Relaxed surfaces of NiCuZn2 (Fm-3m)

Miller indices refer to the conventional cell with roughly a = 5.8 Å. A slab's termination, or an adsorbate's site, needn't be the most stable one. Unless it was free, the lattice is the bulk crystal's, which may come from another functional.

A (110) slab (4 Cu, 4 Ni and 8 Zn atoms), relaxed in RPBE:
16
Lattice="4.1868 0 0 0 5.921 0 0 0 20.4202" pbc="T T F"
Zn 2.093 1.43 6.893
Zn 2.093 4.491 6.893
Cu 0 2.961 7.193
Ni 0 0 7.264
Ni 2.093 2.961 9.017
Cu 2.093 0 9.059
Zn 0 1.478 9.274
Zn 0 4.443 9.274
Zn 2.093 1.482 11.146
Zn 2.093 4.439 11.146
Ni 0 0 11.403
Cu 0 2.961 11.361
Cu 2.093 0 13.227
Ni 2.093 2.961 13.157
Zn 0 1.531 13.527
Zn 0 4.39 13.527

A (110) slab with H added as an adsorbate (8 Cu, 1 H, 8 Ni and 16 Zn atoms), relaxed in RPBE with the first 16 atoms held:
33
Lattice="4.1868 5.921 0 -4.1868 5.921 0 0 0 20.4202" pbc="T T F"
Zn -2.093 4.491 5.643
Zn 2.093 4.491 5.643
Zn -2.093 7.351 5.643
Zn 2.093 7.351 5.643
Cu 0 2.961 5.943
Cu 0 8.882 5.943
Ni 0 0 6.014
Ni 0 5.921 6.014
Ni -2.093 2.961 7.767
Ni 2.093 2.961 7.767
Cu -2.093 5.921 7.809
Cu 2.093 5.921 7.809
Zn 0 1.478 8.024
Zn 0 4.443 8.024
Zn 0 7.4 8.024
Zn 0 10.364 8.024
Zn -2.092 4.439 9.868
Zn 2.094 4.431 9.91
Zn -2.092 7.366 9.917
Zn 2.095 7.437 9.934
Cu 0.008 2.971 10.103
Ni 0.014 5.9 10.128
Cu -0.002 8.89 10.105
Ni -0.011 11.82 10.137
Ni -2.12 8.822 11.918
Ni -2.118 3.081 11.976
Cu -2.122 5.867 12.019
Cu 2.061 5.946 11.982
Zn -0.042 1.513 12.236
Zn -0.01 7.444 12.236
Zn 0.048 4.394 12.271
Zn -0.105 10.317 12.259
H -1.901 4.36 12.978

A (110) slab with H added as an adsorbate (8 Cu, 1 H, 8 Ni and 16 Zn atoms), relaxed in RPBE with the first 16 atoms held:
33
Lattice="4.1868 5.921 0 -4.1868 5.921 0 0 0 20.4202" pbc="T T F"
Zn -2.093 4.491 5.643
Zn 2.093 4.491 5.643
Zn -2.093 7.351 5.643
Zn 2.093 7.351 5.643
Cu 0 2.961 5.943
Cu 0 8.882 5.943
Ni 0 0 6.014
Ni 0 5.921 6.014
Ni -2.093 2.961 7.767
Ni 2.093 2.961 7.767
Cu -2.093 5.921 7.809
Cu 2.093 5.921 7.809
Zn 0 1.478 8.024
Zn 0 4.443 8.024
Zn 0 7.4 8.024
Zn 0 10.364 8.024
Zn -2.099 4.44 9.916
Zn 2.101 4.424 9.874
Zn -2.086 7.418 9.874
Zn 2.087 7.402 9.916
Cu 0.004 2.961 10.091
Cu 0.031 8.882 10.132
Ni -0.022 5.902 10.178
Ni 4.165 5.94 10.178
Ni 2.044 2.961 11.898
Cu 2.01 5.83 11.967
Cu -2.177 6.012 11.967
Ni 2.037 8.882 11.972
Zn -0.1 1.518 12.274
Zn -0.1 4.404 12.274
Zn -0.051 7.446 12.281
Zn -0.051 10.318 12.281
H -1.219 2.961 13.238

A (110) slab with H added as an adsorbate (8 Cu, 1 H, 8 Ni and 16 Zn atoms), relaxed in RPBE with the first 16 atoms held:
33
Lattice="4.1868 5.921 0 -4.1868 5.921 0 0 0 20.4202" pbc="T T F"
Zn -2.093 4.491 5.643
Zn 2.093 4.491 5.643
Zn -2.093 7.351 5.643
Zn 2.093 7.351 5.643
Cu 0 2.961 5.943
Cu 0 8.882 5.943
Ni 0 0 6.014
Ni 0 5.921 6.014
Ni -2.093 2.961 7.767
Ni 2.093 2.961 7.767
Cu -2.093 5.921 7.809
Cu 2.093 5.921 7.809
Zn 0 1.478 8.024
Zn 0 4.443 8.024
Zn 0 7.4 8.024
Zn 0 10.364 8.024
Zn -2.093 4.419 9.868
Zn 2.093 4.446 9.911
Zn -2.093 7.396 9.911
Zn 2.093 7.423 9.868
Cu 0.023 2.961 10.117
Cu -0.023 8.882 10.117
Ni 0 0 10.203
Ni 0 5.921 10.203
Ni -2.093 2.961 11.906
Ni 2.093 2.961 11.975
Cu -2.093 5.82 11.963
Cu 2.093 6.022 11.963
Zn 0.027 1.538 12.29
Zn 0.027 4.383 12.29
Zn -0.027 7.459 12.29
Zn -0.027 10.304 12.29
H 2.093 2.961 13.477

A (110) slab with CH3 added as an adsorbate (1 C, 8 Cu, 3 H, 8 Ni and 16 Zn atoms), relaxed in RPBE with the first 16 atoms held:
36
Lattice="4.1868 5.921 0 -4.1868 5.921 0 0 0 20.4202" pbc="T T F"
Zn -2.093 4.491 5.643
Zn 2.093 4.491 5.643
Zn -2.093 7.351 5.643
Zn 2.093 7.351 5.643
Cu 0 2.961 5.943
Cu 0 8.882 5.943
Ni 0 0 6.014
Ni 0 5.921 6.014
Ni -2.093 2.961 7.767
Ni 2.093 2.961 7.767
Cu -2.093 5.921 7.809
Cu 2.093 5.921 7.809
Zn 0 1.478 8.024
Zn 0 4.443 8.024
Zn 0 7.4 8.024
Zn 0 10.364 8.024
Zn -2.093 4.437 9.87
Zn 2.093 7.405 9.871
Zn 2.092 4.395 9.95
Zn -2.095 7.447 9.953
Cu -0.004 2.961 10.098
Cu 0 8.882 10.097
Ni 0 5.923 10.152
Ni 0 11.839 10.152
Ni -2.082 2.961 11.888
Cu -2.084 5.876 11.954
Cu 2.103 5.965 11.953
Zn 0 1.515 12.225
Zn -0.002 4.407 12.225
Zn 0.024 7.443 12.226
Ni -2.088 8.889 12.231
Zn 0.026 10.321 12.226
C 2.073 2.987 14.246
H 1.057 3.127 14.642
H -1.729 7.954 14.63
H -1.488 9.723 14.635
